Relaxed structures from a DFT study of these cases:
- Al on Zn's site near the interface of amorphous HfO2 on amorphous InGaZn4O7
- Al on Zn's site with added H near the interface of amorphous HfO2 on amorphous InGaZn4O7

They can include metastable forms and reference structures, such as a clean host or a free molecule. Learned potentials proposed many of the starting structures, and made any amorphous part.

A periodic cell (AlGa11HHf40In11O157Zn43, charge +2), relaxed in r2SCAN:
264
Lattice="11 0 0 0 11 0 0 0 26.5684" pbc="T T T"
O 4.42 8.626 0.114
O 10.959 7.12 0.577
O 2.961 6.495 0.655
In 1.496 2.518 0.852
O 6.836 8.996 0.86
O 9.745 9.514 0.883
Zn 7.343 7.115 1.093
Zn 0.195 10.791 1.063
O 6.195 5.546 1.313
Zn 5.911 1.805 1.42
Zn 2.856 8.399 1.353
O 1.336 4.484 1.49
In 8.027 10.556 1.547
O 5.164 10.991 1.545
O 1.864 9.967 1.603
Zn 4.423 5.987 1.899
O 10.877 1.593 2.04
Zn 3.339 0.066 2.212
Zn 10.142 7.946 2.161
O 7.81 1.461 2.32
Zn 5.607 9.184 2.412
O 2.629 1.875 2.521
O 5.416 3.248 2.608
O 8.903 4.135 2.703
Zn 6.939 4.375 2.689
Ga 9.314 2.372 2.77
O 8.42 7.256 2.797
O 4.34 7.833 2.757
Zn 1.511 5.191 3.225
O 3.479 5.479 3.638
O 7.07 9.97 3.568
Zn 0.99 1.877 3.734
O 0.11 6.441 3.733
In 3.752 3.229 3.75
O 10.264 9.149 3.928
In 9.039 5.707 4.137
O 3.975 10.548 4.088
Zn 5.785 0.193 4.383
Ga 3.793 7.183 4.404
Zn 8.197 8.666 4.412
O 9.966 1.883 4.525
O 1.753 3.565 4.508
O 2.227 8.285 4.527
O 7.077 4.893 4.646
Ga 0.422 7.94 4.737
Zn 10.116 10.937 4.696
O 5.043 2.026 5.028
O 1.225 0.264 5.073
Ga 2.671 9.995 5.166
Zn 6.378 3.333 5.427
O 8.297 7.22 5.695
O 5.038 7.381 5.726
Zn 0.95 4.705 5.929
O 9.982 4.938 5.917
Zn 9.529 3.029 6.115
Zn 6.509 6.125 6.107
O 8.872 10.412 6.1
O 5.956 10.778 6.417
Ga 1.161 1.308 6.628
O 2.163 6.132 6.612
O 0.243 8.008 6.593
O 7.721 2.401 6.742
Zn 4.663 1.29 6.754
O 5.265 4.456 6.844
Zn 5.383 8.926 6.817
Ga 7.64 0.481 6.94
O 0.452 2.955 6.941
O 3.029 9.245 6.901
O 2.847 0.971 7.322
Zn 3.551 5.029 7.315
In 9.415 6.551 7.357
Al 1.916 7.78 7.424
Zn 10.124 9.569 7.362
O 0.122 0.243 7.722
O 7.544 5.533 7.946
In 6.525 3.654 8.404
O 5.173 2.012 8.503
O 6.182 8.297 8.473
Ga 2.595 10.423 8.487
Zn 0.603 3.887 8.707
O 10.669 5.579 8.728
O 9.349 8.379 8.726
O 7.652 0.252 8.752
O 1.397 8.986 8.821
O 2.594 4.141 8.903
O 3.085 7.151 8.944
Zn 3.286 2.328 9.228
Ga 0.19 0.947 9.433
H 2.448 7.65 9.501
Zn 5.721 0.53 9.61
In 6.76 6.478 9.645
O 4.136 10.256 9.604
O 2.006 0.781 9.791
O 10.641 2.617 9.815
Zn 4.663 8.403 9.848
In 7.707 9.364 9.86
O 5.304 4.956 9.993
In 10.888 8.955 10.347
O 7.326 3.155 10.398
O 10.051 10.897 10.365
Zn 8.225 1.38 10.452
In 3.292 5.476 10.476
Ga 10.315 5.919 10.48
O 8.467 6.107 10.871
O 0.607 7.119 10.996
O 6.293 8.038 10.996
O 6.878 0.02 11.104
O 4.03 2.147 11.051
Zn 5.564 3.365 11.378
O 3.772 7.312 11.548
O 9.001 8.87 11.522
In 3.305 0.027 11.556
Zn 8.439 4.269 11.644
O 10.471 4.559 11.727
Zn 10.751 2.627 11.786
O 1.539 9.855 11.892
O 2.388 4.697 12.179
Zn 2.054 8.02 12.163
O 9.064 1.615 12.301
Zn 9.434 10.658 12.274
Zn 2.728 2.691 12.437
Zn 8.277 7.393 12.552
O 4.731 9.789 12.573
Ga 5.175 7.991 12.665
O 1.013 1.838 12.967
Zn 6.395 10.805 12.973
Zn 0.56 5.467 13.112
O 5.133 4.01 13.174
O 6.539 6.976 13.435
O 3.712 0.955 13.458
O 8.184 4.101 13.549
O 1.45 7.129 13.73
Zn 1.038 10.866 13.713
O 6.55 1.624 13.816
Zn 3.489 4.972 13.82
Ga 8.284 2.28 13.911
O 9.576 6.651 13.854
O 10.215 9.964 13.886
Zn 6.488 5.053 14.004
Zn 10.755 8.112 14.332
O 7.186 9.559 14.26
O 2.923 3.152 14.436
O 10.929 4.27 14.63
O 4.509 8.142 14.608
Zn 4.065 10.266 14.594
Hf 4.808 2.21 14.717
O 2.195 9.704 14.864
Hf 1.088 2.667 15.019
O 9.365 1.523 15.193
Hf 9.28 5.254 15.348
Hf 2.575 7.704 15.429
Hf 8.757 10.291 15.392
O 3.063 5.74 15.509
Hf 6.529 7.82 15.542
O 0.991 0.818 15.591
O 7.273 5.872 15.624
O 4.751 0.659 16.02
O 5.076 3.765 16.04
O 0.646 7.881 16.13
O 8.473 8.316 16.118
O 8.199 3.727 16.205
O 7.537 0.455 16.518
O 10.272 9.954 16.629
O 1.799 3.294 16.819
Hf 1.331 10.267 16.887
O 5.384 6.579 17.002
O 5.851 9.105 16.97
O 9.815 5.998 17.122
Hf 8.735 2.051 17.239
Hf 3.357 4.612 17.199
O 2.919 8.771 17.169
Hf 6.606 4.701 17.384
Hf 10.134 7.994 17.497
Hf 5.852 0.063 17.669
O 1.955 0.694 18.086
O 10.236 3.49 18.076
Hf 4.479 7.915 18.196
O 10.174 1 18.286
O 7.248 2.869 18.331
O 2.981 6.239 18.347
Hf 0.898 2.291 18.531
O 4.895 4.264 18.513
O 0.387 9.347 18.644
O 7.685 5.803 18.734
O 8.765 8.658 18.916
O 7.511 0.302 18.984
O 4.753 9.869 18.972
O 5.093 1.486 19.203
O 2.325 3.811 19.198
Hf 9.568 5.101 19.192
O 0.251 6.794 19.284
Hf 9.357 10.598 19.576
O 5.634 7.405 19.834
Hf 4.19 3.226 20.11
Hf 1.826 5.67 20.107
Hf 7.211 1.99 20.319
Hf 7.663 7.679 20.295
O 8.646 3.634 20.393
Hf 1.088 8.791 20.405
O 0.629 2 20.528
O 2.74 7.562 20.641
O 2.401 10.322 20.572
Hf 4.363 10.97 20.559
O 8.984 1.119 20.846
O 10.943 4.662 20.756
O 8.976 6.393 20.94
O 5.902 3.413 21.114
O 10.877 10.348 21.053
O 3.34 1.671 21.19
O 3.559 4.98 21.205
O 8.347 9.514 21.284
O 6.17 0.517 21.427
Hf 10.005 2.74 21.587
Hf 4.692 7.371 21.675
Hf 1.586 0.731 21.852
O 4.718 9.437 21.885
O 10.954 7.975 22.069
O 6.716 7.973 22.159
O 1.401 5.931 22.329
Hf 10.211 5.891 22.478
O 7.862 2.53 22.674
O 5.737 5.88 22.657
Hf 6.605 10.027 22.702
O 1.719 3.231 22.949
Hf 9.894 9.869 22.855
O 10.84 1.142 22.964
Hf 6.542 4.068 22.976
O 1.624 9.718 22.999
O 10.299 3.938 23.227
Hf 2.939 4.657 23.152
O 8.275 5.483 23.443
O 3.57 7.305 23.369
Hf 1.537 7.704 23.472
O 4.622 3.478 23.635
O 8.284 10.877 23.566
O 2.383 0.991 23.784
O 8.845 8.261 23.787
Hf 7.118 7.074 24.098
O 5.722 0.6 24.24
Hf 0.529 2.474 24.501
O 10.966 6.716 24.501
O 6.061 8.895 24.496
Hf 7.767 1.514 24.64
O 10.781 9.678 24.747
Hf 4.065 1.886 24.86
Zn 9.135 4.149 24.919
O 2.462 5.686 24.863
O 7.179 3.575 24.973
Hf 1.841 10.437 24.989
O 9.546 2.095 25.128
O 5.608 6.119 25.267
O 2.147 8.423 25.3
Hf 3.926 7.168 25.453
O 2.39 2.925 25.579
Hf 9.859 8.095 25.643
O 3.659 0.029 25.782
O 10.981 4.11 25.769
O 8.204 6.986 25.914
Hf 5.568 10.202 26.033
O 0.835 0.879 26.069
O 7.264 0.439 26.328
Zn 5.912 4.399 26.257
O 5.085 2.622 26.402
Hf 1.094 5.646 26.408

A periodic cell (AlGa11HHf40In11O157Zn43, charge +2), relaxed in r2SCAN:
264
Lattice="11 0 0 0 11 0 0 0 26.5684" pbc="T T T"
O 4.413 8.6 0.134
O 10.966 7.09 0.562
O 2.95 6.481 0.656
In 1.509 2.469 0.857
O 6.834 8.95 0.859
O 9.745 9.476 0.858
Zn 7.336 7.077 1.066
Zn 0.203 10.749 1.052
O 6.195 5.516 1.314
Zn 2.817 8.378 1.31
Zn 5.903 1.765 1.414
O 1.321 4.441 1.476
In 8.027 10.51 1.532
O 5.138 10.958 1.545
O 1.838 9.92 1.686
Zn 4.421 5.97 1.865
O 10.885 1.539 2.027
Zn 10.201 7.937 2.147
Zn 3.326 0.022 2.263
O 7.794 1.402 2.324
Zn 5.585 9.167 2.392
O 2.625 1.839 2.544
O 5.421 3.193 2.634
O 8.88 4.059 2.582
Ga 9.312 2.303 2.726
Zn 6.913 4.344 2.688
O 8.465 7.178 2.803
O 4.348 7.801 2.785
Zn 1.535 5.147 3.203
O 7.067 9.919 3.544
O 3.503 5.423 3.588
Zn 0.977 1.863 3.748
O 0.147 6.444 3.667
In 3.758 3.17 3.782
O 10.219 9.138 3.888
In 9.144 5.566 3.984
O 3.975 10.527 4.131
Zn 8.207 8.554 4.291
Zn 5.811 0.163 4.385
Ga 3.721 7.121 4.359
O 9.963 1.901 4.489
O 1.748 3.554 4.51
O 7.15 4.922 4.637
O 2.186 8.253 4.629
Zn 10.126 10.923 4.694
Ga 0.364 7.917 4.776
O 1.222 0.267 5.105
O 5.086 1.995 5.056
Ga 2.667 9.986 5.217
Zn 6.424 3.321 5.403
Zn 0.963 4.73 5.936
O 9.966 5.008 5.859
O 7.748 7.574 5.929
O 4.69 7.389 5.954
Zn 9.556 3.062 6.082
Zn 6.419 6.048 6.147
O 9.036 10.588 6.233
O 2.378 6.006 6.45
O 6.144 10.773 6.381
O 10.799 7.919 6.488
Ga 1.194 1.3 6.67
Zn 6.366 8.824 6.664
Zn 4.746 1.191 6.782
O 7.769 2.493 6.757
O 5.325 4.436 6.802
O 0.421 2.936 6.928
Ga 7.738 0.597 7.001
O 2.939 9.302 6.961
Al 3.209 7.502 7.055
O 2.904 1.036 7.343
In 9.341 6.631 7.348
Zn 3.582 4.786 7.393
Zn 10.197 9.551 7.418
O 0.4 0.099 7.848
O 7.537 5.563 7.959
In 6.582 3.666 8.425
O 5.217 2.038 8.49
O 6.362 8.359 8.514
Ga 2.593 10.46 8.496
Zn 0.544 3.87 8.716
O 10.547 5.513 8.704
O 7.679 0.34 8.802
O 3.51 7.106 8.756
O 9.381 8.426 8.832
O 2.547 4.117 8.914
H 1.967 8.197 9.189
O 1.515 9.059 9.215
Zn 3.327 2.332 9.257
Ga 0.245 0.913 9.526
O 4.164 10.307 9.606
Zn 5.718 0.587 9.678
In 6.74 6.502 9.676
Zn 4.665 8.438 9.735
O 10.614 2.573 9.811
O 2.058 0.825 9.862
In 7.708 9.414 9.914
O 5.298 4.953 9.979
O 7.342 3.196 10.419
In 3.276 5.611 10.386
Ga 10.27 5.911 10.45
O 10.059 10.903 10.43
Zn 8.251 1.428 10.466
In 10.807 8.937 10.494
O 8.438 6.141 10.903
O 0.557 7.082 11.041
O 6.22 8.067 10.996
O 6.896 0.058 11.144
O 4.09 2.145 11.063
Zn 5.556 3.432 11.378
In 3.3 0.027 11.575
O 3.725 7.335 11.573
O 8.937 8.913 11.616
Zn 8.422 4.302 11.682
O 10.445 4.564 11.716
Zn 10.744 2.649 11.794
O 1.515 9.898 11.998
O 2.406 4.73 12.103
Zn 2.041 8.056 12.164
O 9.057 1.661 12.327
Zn 9.393 10.714 12.332
Zn 2.742 2.731 12.403
Zn 8.243 7.398 12.595
Ga 5.145 8.011 12.644
O 4.721 9.817 12.61
O 1.023 1.883 12.962
Zn 6.385 10.823 12.998
Zn 0.565 5.499 13.061
O 5.129 4.032 13.185
O 6.499 6.99 13.445
O 3.688 0.981 13.476
O 8.175 4.131 13.584
O 1.436 7.153 13.738
Zn 1.035 10.896 13.741
O 6.54 1.643 13.836
Zn 3.467 5.021 13.766
Ga 8.266 2.309 13.935
O 9.558 6.674 13.874
O 10.201 9.989 13.916
Zn 6.464 5.07 14.038
Zn 10.745 8.133 14.332
O 7.165 9.569 14.283
O 2.92 3.203 14.418
O 10.934 4.303 14.618
O 4.487 8.164 14.627
Zn 4.057 10.287 14.61
Hf 4.791 2.233 14.709
O 2.19 9.733 14.914
Hf 1.093 2.701 15.002
O 9.346 1.541 15.207
Hf 9.282 5.27 15.352
Hf 2.563 7.72 15.435
Hf 8.736 10.304 15.405
O 3.068 5.759 15.49
Hf 6.506 7.834 15.54
O 0.974 0.854 15.601
O 7.272 5.895 15.64
O 4.741 0.686 16.03
O 5.082 3.786 16.043
O 0.627 7.908 16.136
O 8.457 8.332 16.133
O 8.197 3.748 16.224
O 7.521 0.474 16.528
O 10.248 9.98 16.648
O 1.806 3.313 16.816
Hf 1.312 10.283 16.887
O 5.369 6.58 17.009
O 5.831 9.114 16.972
O 9.811 6.01 17.141
Hf 8.73 2.063 17.243
Hf 3.365 4.626 17.172
O 2.892 8.766 17.199
Hf 6.601 4.711 17.389
Hf 10.112 8.012 17.489
Hf 5.839 0.071 17.667
O 1.955 0.703 18.087
O 10.238 3.502 18.078
Hf 4.463 7.92 18.199
O 10.167 1.017 18.297
O 7.242 2.875 18.341
O 2.971 6.232 18.345
Hf 0.903 2.301 18.522
O 4.889 4.266 18.513
O 0.354 9.365 18.651
O 7.678 5.816 18.755
O 8.75 8.655 18.924
O 7.507 0.298 18.988
O 4.753 9.867 18.978
O 5.091 1.482 19.21
O 2.321 3.801 19.211
Hf 9.562 5.1 19.195
O 0.266 6.816 19.315
Hf 9.36 10.595 19.564
O 5.622 7.394 19.834
Hf 4.186 3.219 20.099
Hf 1.833 5.666 20.098
Hf 7.206 1.976 20.319
Hf 7.652 7.658 20.284
O 8.642 3.625 20.399
Hf 1.074 8.768 20.393
O 0.627 1.991 20.525
O 2.742 7.556 20.639
O 2.393 10.309 20.555
Hf 4.355 10.959 20.561
O 10.941 4.656 20.753
O 8.98 1.103 20.853
O 8.976 6.386 20.944
O 5.896 3.4 21.117
O 10.872 10.332 21.054
O 3.331 1.662 21.187
O 3.57 4.986 21.201
O 8.337 9.502 21.291
O 6.164 0.501 21.432
Hf 10.005 2.723 21.578
Hf 4.684 7.353 21.67
Hf 1.581 0.712 21.833
O 4.709 9.42 21.886
O 10.945 7.967 22.074
O 6.708 7.95 22.156
O 1.4 5.924 22.328
Hf 10.216 5.87 22.468
O 7.851 2.504 22.683
O 5.726 5.863 22.675
Hf 6.595 10.005 22.695
Hf 9.872 9.851 22.837
O 10.841 1.124 22.962
O 1.722 3.239 22.964
Hf 6.539 4.046 22.972
O 1.653 9.7 22.982
Hf 2.951 4.657 23.145
O 10.293 3.915 23.221
O 8.267 5.457 23.436
O 3.559 7.282 23.367
Hf 1.528 7.697 23.466
O 4.62 3.461 23.642
O 8.27 10.849 23.578
O 2.381 0.986 23.771
O 8.829 8.238 23.788
Hf 7.109 7.047 24.088
O 5.709 0.579 24.247
Hf 0.525 2.458 24.494
O 10.969 6.689 24.495
O 6.032 8.862 24.498
Hf 7.761 1.493 24.638
O 10.791 9.637 24.716
Hf 4.057 1.867 24.855
Zn 9.125 4.129 24.911
O 2.478 5.659 24.873
O 7.172 3.551 24.976
Hf 1.838 10.422 24.956
O 9.54 2.068 25.129
O 5.606 6.101 25.282
O 2.15 8.412 25.3
Hf 3.926 7.155 25.442
O 2.38 2.897 25.59
Hf 9.858 8.065 25.625
O 3.647 0.001 25.775
O 10.966 4.09 25.755
O 8.211 6.943 25.906
Hf 5.552 10.179 26.026
O 0.834 0.84 26.064
Zn 5.9 4.37 26.246
O 7.244 0.411 26.332
O 5.069 2.6 26.412
Hf 1.09 5.608 26.393

A periodic cell (AlGa11HHf40In11O157Zn43, charge +2), relaxed in r2SCAN:
264
Lattice="11 0 0 0 11 0 0 0 26.5684" pbc="T T T"
O 4.44 8.625 0.073
O 2.985 6.476 0.633
O 10.982 7.118 0.603
In 1.506 2.521 0.818
O 6.863 8.993 0.841
O 9.762 9.504 0.931
Zn 0.201 10.791 1.033
Zn 7.37 7.112 1.097
O 6.215 5.545 1.312
Zn 2.858 8.386 1.282
Zn 5.905 1.816 1.411
O 1.37 4.482 1.455
In 8.036 10.565 1.534
O 5.195 10.987 1.53
O 1.866 9.945 1.571
Zn 4.425 5.944 1.885
O 10.864 1.585 2.01
Zn 3.361 0.02 2.166
Zn 10.194 7.951 2.215
O 7.789 1.472 2.299
Zn 5.648 9.192 2.391
O 2.643 1.818 2.452
O 5.379 3.28 2.576
O 8.899 4.12 2.73
Zn 6.933 4.37 2.699
O 4.377 7.831 2.675
Ga 9.306 2.355 2.77
O 8.448 7.259 2.807
Zn 1.489 5.174 3.189
O 7.099 9.968 3.574
Zn 0.994 1.766 3.668
In 3.722 3.173 3.713
O 3.458 5.505 3.681
O 0.13 6.405 3.809
O 10.328 9.074 4.035
O 3.991 10.518 4.067
In 9.027 5.701 4.152
Ga 3.878 7.263 4.331
Zn 5.791 0.185 4.388
O 1.706 3.468 4.389
Zn 8.215 8.65 4.419
O 9.934 1.818 4.511
O 7.044 4.92 4.641
O 2.283 8.277 4.563
Zn 10.11 10.885 4.709
Ga 0.503 7.867 4.854
O 5.021 2.03 5.015
O 1.242 0.241 5.068
Ga 2.699 9.997 5.18
Zn 6.314 3.377 5.44
H 2.759 5.509 5.388
O 8.344 7.216 5.716
O 5.082 7.434 5.681
Zn 0.802 4.45 5.84
O 9.899 4.864 5.93
Zn 9.437 2.951 6.097
Zn 6.503 6.137 6.135
O 8.876 10.398 6.138
O 2.27 5.679 6.217
O 5.937 10.799 6.413
Ga 1.147 1.266 6.626
O 7.659 2.385 6.738
O 0.43 7.939 6.73
Zn 4.667 1.336 6.77
Zn 5.348 8.954 6.835
O 5.272 4.498 6.867
Ga 7.619 0.468 6.953
O 0.346 2.859 6.955
O 3.069 9.35 6.955
O 2.841 1.059 7.335
In 9.401 6.515 7.391
Zn 10.12 9.544 7.391
Zn 3.644 5.222 7.57
O 0.169 0.177 7.749
Al 2.008 8.003 7.707
O 7.525 5.568 7.976
In 6.514 3.68 8.41
O 5.16 2.041 8.526
O 6.152 8.322 8.474
O 3.178 6.949 8.588
Ga 2.63 10.574 8.554
Zn 0.542 3.841 8.711
O 10.65 5.55 8.734
O 9.37 8.367 8.744
O 7.645 0.263 8.764
O 2.493 4.165 8.947
O 1.512 9.12 9
Zn 3.294 2.426 9.267
Ga 0.171 0.947 9.443
O 4.156 10.319 9.643
Zn 5.73 0.578 9.659
In 6.69 6.498 9.666
O 1.99 0.898 9.83
O 10.518 2.59 9.802
Zn 4.551 8.394 9.761
In 7.69 9.379 9.874
O 5.191 5.015 9.983
Zn 8.233 1.439 10.439
O 7.287 3.206 10.399
In 3.105 5.657 10.405
In 10.895 8.968 10.388
O 10.043 10.892 10.372
Ga 10.283 5.935 10.476
O 8.436 6.127 10.864
O 0.608 7.106 10.984
O 6.267 8.086 10.982
O 6.915 0.056 11.126
O 4.031 2.183 11.081
Zn 5.497 3.488 11.356
O 3.739 7.44 11.441
O 8.995 8.876 11.527
In 3.3 0.083 11.588
Zn 8.418 4.293 11.646
O 10.456 4.574 11.717
Zn 10.729 2.643 11.779
O 1.522 9.929 11.932
Zn 2.044 8.094 12.141
O 2.386 4.788 12.173
O 9.05 1.646 12.304
Zn 9.391 10.681 12.27
Zn 2.709 2.778 12.418
Zn 8.258 7.405 12.548
Ga 5.168 8.047 12.62
O 4.731 9.847 12.594
O 1.011 1.897 12.96
Zn 6.396 10.85 12.984
Zn 0.565 5.504 13.09
O 5.126 4.053 13.187
O 6.511 7.006 13.414
O 3.686 0.992 13.491
O 8.183 4.133 13.554
O 1.451 7.185 13.703
Zn 1.023 10.914 13.724
O 6.542 1.658 13.834
Zn 3.49 5.029 13.815
O 9.572 6.681 13.843
Ga 8.274 2.312 13.913
O 10.2 10.001 13.879
Zn 6.485 5.086 14.004
Zn 10.746 8.147 14.313
O 7.18 9.582 14.258
O 2.917 3.21 14.419
O 10.935 4.316 14.625
O 4.491 8.162 14.582
Zn 4.062 10.302 14.604
Hf 4.795 2.247 14.713
O 2.189 9.75 14.884
Hf 1.09 2.712 15.011
O 9.357 1.554 15.191
Hf 9.281 5.286 15.341
Hf 2.565 7.739 15.413
Hf 8.75 10.316 15.387
O 3.05 5.777 15.515
Hf 6.518 7.849 15.52
O 0.978 0.863 15.597
O 7.274 5.907 15.614
O 4.749 0.699 16.027
O 5.071 3.801 16.044
O 0.633 7.901 16.111
O 8.466 8.341 16.112
O 8.202 3.761 16.206
O 7.536 0.481 16.516
O 10.269 9.979 16.621
O 1.811 3.322 16.815
O 5.836 9.13 16.947
Hf 1.327 10.297 16.882
O 5.382 6.599 16.992
O 9.813 6.022 17.124
Hf 8.741 2.075 17.231
Hf 3.363 4.643 17.196
O 2.907 8.782 17.169
Hf 6.607 4.726 17.377
Hf 10.128 8.02 17.48
Hf 5.852 0.087 17.661
O 1.966 0.712 18.085
O 10.244 3.511 18.067
Hf 4.478 7.935 18.183
O 10.178 1.02 18.279
O 7.251 2.888 18.324
O 2.992 6.26 18.366
Hf 0.906 2.308 18.52
O 4.903 4.288 18.514
O 0.382 9.366 18.637
O 7.687 5.829 18.739
O 8.764 8.672 18.908
O 7.516 0.313 18.98
O 4.756 9.884 18.964
O 5.103 1.498 19.199
O 2.332 3.823 19.197
Hf 9.575 5.117 19.186
O 0.266 6.812 19.294
Hf 9.364 10.61 19.57
O 5.631 7.417 19.823
Hf 4.199 3.234 20.097
Hf 1.835 5.679 20.11
Hf 7.218 1.999 20.308
Hf 7.666 7.675 20.273
O 8.655 3.644 20.384
Hf 1.085 8.791 20.397
O 0.63 2.003 20.515
O 2.409 10.32 20.585
Hf 4.372 10.976 20.557
O 2.733 7.563 20.674
O 8.992 1.13 20.837
O 10.947 4.671 20.751
O 8.986 6.4 20.932
O 5.91 3.421 21.107
O 10.88 10.345 21.05
O 3.347 1.678 21.176
O 3.564 4.975 21.215
O 8.357 9.519 21.28
O 6.18 0.525 21.421
Hf 10.012 2.748 21.575
Hf 4.704 7.371 21.67
Hf 1.593 0.745 21.843
O 4.743 9.438 21.871
O 6.737 7.963 22.145
O 10.966 7.962 22.069
O 1.407 5.912 22.338
Hf 10.214 5.896 22.469
O 7.873 2.537 22.666
O 5.747 5.883 22.657
Hf 6.64 10.019 22.669
O 1.706 3.186 22.904
Hf 9.927 9.865 22.867
O 10.845 1.134 22.961
Hf 6.545 4.069 22.968
O 1.585 9.712 23.011
Hf 2.924 4.612 23.141
O 10.308 3.938 23.224
O 8.29 5.483 23.434
O 3.595 7.347 23.371
Hf 1.559 7.69 23.464
O 4.627 3.469 23.62
O 8.305 10.875 23.555
O 2.415 0.965 23.769
O 8.877 8.252 23.79
Hf 7.143 7.078 24.092
O 5.735 0.609 24.237
Hf 0.522 2.472 24.488
O 10.989 6.717 24.52
O 6.103 8.903 24.475
Hf 7.779 1.512 24.621
Hf 4.079 1.875 24.848
O 2.478 5.689 24.832
O 10.775 9.699 24.786
Zn 9.14 4.153 24.914
O 7.188 3.573 24.965
Hf 1.851 10.429 24.986
O 9.553 2.098 25.128
O 5.638 6.117 25.262
O 2.147 8.412 25.304
Hf 3.953 7.156 25.43
O 2.394 2.937 25.532
Hf 9.879 8.092 25.662
O 3.672 0.028 25.784
O 10.989 4.114 25.762
O 8.227 6.978 25.915
Hf 5.591 10.201 26.007
O 0.851 0.887 26.056
O 7.289 0.43 26.307
Zn 5.932 4.397 26.254
O 5.086 2.628 26.394
Hf 1.106 5.657 26.378
